Relaxed structures from a DFT study of an interstitial O2 molecule in amorphous In2O3

They can include metastable forms and reference structures, such as a clean host or a free molecule. Learned potentials proposed many of the starting structures, and made any amorphous part.

A periodic cell (In72O110, charge -2), relaxed in HSE06:
182
Lattice="13.4333 0 0 0 13.4333 0 0 0 13.4333" pbc="T T T"
In 13.148 8.018 0.044
O 11.942 0.375 0.096
O 6.835 3.077 0.223
In 9.959 6.735 0.234
In 2.023 10.77 0.206
In 7.557 1.159 0.36
O 1.071 3.976 0.371
O 5.57 7.37 0.368
In 9.846 10.178 0.354
O 3.942 4.672 0.705
In 12.568 4.774 0.852
In 12.574 11.875 0.864
O 3.057 12.395 0.947
O 11.241 8.344 1.068
O 0.562 9.566 1.145
In 7.982 4.414 1.323
O 5.996 13.398 1.312
O 1.115 1.408 1.428
In 2.732 2.865 1.366
In 7.289 8.323 1.408
O 3.438 9.629 1.538
O 6.04 10.112 1.469
In 10.566 1.179 1.603
O 12.056 2.855 1.662
O 8.442 6.52 1.76
In 7.444 11.771 1.776
O 10.873 11.281 1.916
O 10.969 5.459 2.021
In 4.927 6.215 2.044
O 0.164 6.488 1.969
O 8.649 0.282 2.141
In 1.94 8.305 2.141
O 8.558 9.905 2.086
O 9.21 3.045 2.377
O 0.392 12.13 2.509
O 6.351 4.839 2.574
In 2.123 13.229 2.619
O 3.571 1.434 2.74
O 3.054 6.659 2.794
In 11.672 7.259 2.809
O 1.824 3.536 3.145
In 4.675 10.446 3.079
O 11.809 0.665 3.22
In 13.397 2.133 3.177
O 6.349 7.591 3.27
In 5.298 0.403 3.363
O 6.486 2.108 3.365
In 1.366 5.529 3.413
In 10.122 10.07 3.474
In 10.719 3.929 3.583
O 6.302 11.886 3.586
In 8.389 1.571 3.909
O 9.993 7.966 3.914
O 3.591 12.153 3.858
In 8.195 6.774 4.026
O 1.425 8.913 4.072
In 12.589 12.406 4.207
O 12.695 3.798 4.31
O 1.254 0.991 4.449
In 6.098 3.922 4.426
O 11.921 10.474 4.399
In 3.028 2.386 4.597
O 12.532 7.178 4.621
O 9.606 5.285 4.796
O 4.695 9.291 4.795
O 10.007 2.4 4.91
O 4.151 4.169 4.939
O 8.995 10.768 5.012
In 13.038 9.103 5.339
O 7.827 0.268 5.435
O 4.601 1.049 5.356
O 1.453 5.591 5.385
O 6.847 5.694 5.423
In 7.252 11.749 5.443
In 5.86 7.707 5.636
In 2.777 8.786 5.583
O 0.808 11.964 5.699
In 10.841 6.722 5.832
O 7.223 2.938 5.914
O 7.981 8.022 5.935
In 3.543 12.25 5.982
O 12.09 13.342 6.073
In 0.198 4.138 6.263
O 2.161 3.018 6.42
In 10.915 1.572 6.53
In 3.171 5.185 6.499
O 3.819 7.213 6.52
In 0.628 0.622 6.555
In 8.462 4.358 6.624
In 6.375 1.118 6.663
O 11.191 8.576 6.729
In 9.248 9.596 6.716
O 0.136 11.174 6.72
O 5.526 12.221 6.68
O 0.894 8.48 6.795
O 2.978 10.425 6.847
O 12.247 5.555 6.938
O 12.841 2.38 7.124
O 2.568 0.17 7.194
O 7.742 11.023 7.373
O 9.543 5.966 7.455
In 3.255 1.961 7.827
O 9.929 3.13 7.787
O 5.989 7.939 7.819
O 1.453 5.286 7.913
In 0.334 6.964 8.049
O 10.361 0.265 8.118
O 10.418 10.909 8.089
O 5.259 2.119 8.163
In 7.8 7.026 8.156
In 1.399 10.134 8.232
In 12.068 12.178 8.176
In 5.976 10.935 8.408
O 7.582 0.684 8.509
In 11.058 4.836 8.511
O 3.99 4.903 8.47
O 7.352 4.877 8.597
O 0.159 0.243 8.693
In 4.104 7.909 8.694
O 9.032 8.596 8.652
In 8.91 12.145 8.805
In 11.143 8.793 8.901
O 12.837 10.098 9.047
O 1.995 8.185 9.113
In 9.351 1.668 9.343
In 5.605 4.024 9.305
O 12.15 6.913 9.334
O 4.497 9.891 9.285
O 2.078 2.583 9.401
In 13.041 2.073 9.537
O 12.824 4.093 9.517
In 2.235 4.723 9.717
O 1.902 11.353 9.825
O 5.477 12.465 9.774
In 6.178 0.956 10.028
O 7.716 10.768 10.05
O 7.705 7.009 10.438
O 12.181 12.396 10.447
O 10.35 4.958 10.494
O 11.131 1.741 10.604
In 3.813 11.373 10.638
O 5.026 2.52 10.715
O 8.383 2.91 10.708
O 3.969 7.126 10.684
O 9.002 13.163 10.661
In 8.228 5.008 10.752
In 0.874 12.845 10.793
In 8.469 8.947 10.862
O 10.568 9.221 10.879
In 12.457 5.519 11.02
O 1.142 5.956 11.071
In 2.055 8.09 11.234
In 12.352 10.402 11.157
In 2.841 1.964 11.273
O 6.101 4.997 11.322
O 0.68 1.465 11.433
O 3.075 13.323 11.391
O 3.128 4.099 11.534
In 5.836 7.078 11.599
O 0.12 8.811 11.647
In 7.101 11.902 11.644
O 6.383 9.045 11.815
In 10.752 13.29 11.783
In 10.173 3.181 11.963
O 6.466 0.459 12.088
O 3.09 9.787 12.091
O 5.131 11.501 12.381
O 12.141 3.672 12.482
In 5.132 3.601 12.621
O 0.491 11.718 12.603
O 11.189 11.284 12.691
O 9.069 4.924 12.914
In 2.285 5.411 12.918
O 11.99 6.348 12.874
O 8.807 8.428 13.064
O 9.558 1.509 13.156
O 3.808 1.954 13.211
In 4.899 9.555 13.231
In 4.489 13.345 13.207
In 13.275 2.014 13.29
O 8.301 11.66 13.306
O 1.896 7.372 13.355
